Relaxed surfaces of GdTaO4 (C2/c)

Miller indices refer to the conventional cell with roughly a = 7.1 Å, b = 11.1 Å, c = 5.1 Å, beta = 130.2°. A slab's termination, or an adsorbate's site, needn't be the most stable one. Unless it was free, the lattice is the bulk crystal's, which may come from another functional.

A (010) slab (4 Gd, 16 O and 4 Ta atoms), relaxed in r2SCAN:
24
Lattice="5.0873 0 0 -0.5209 5.3755 0 0 0 25.5456" pbc="T T F"
O 4.749 1.121 7.689
O 2.361 4.255 7.689
Gd 1.011 2.688 8.618
Ta 3.815 0 8.793
O 2.484 1.219 9.555
O 4.626 4.156 9.555
O 0.017 1.325 10.388
O 2.006 4.051 10.388
Ta 1.272 0 11.076
Gd 3.555 2.688 11.474
O 2.443 0.832 12.264
O -0.42 4.544 12.264
O -0.159 1.856 13.281
O 2.182 3.52 13.281
Gd 3.815 0 14.072
Ta 1.011 2.688 14.469
O 2.266 1.363 15.158
O -0.244 4.013 15.158
O 4.887 1.469 15.99
O 2.223 3.907 15.99
Ta 3.555 2.688 16.752
Gd 1.272 0 16.927
O 2.622 1.567 17.856
O 4.488 3.809 17.856
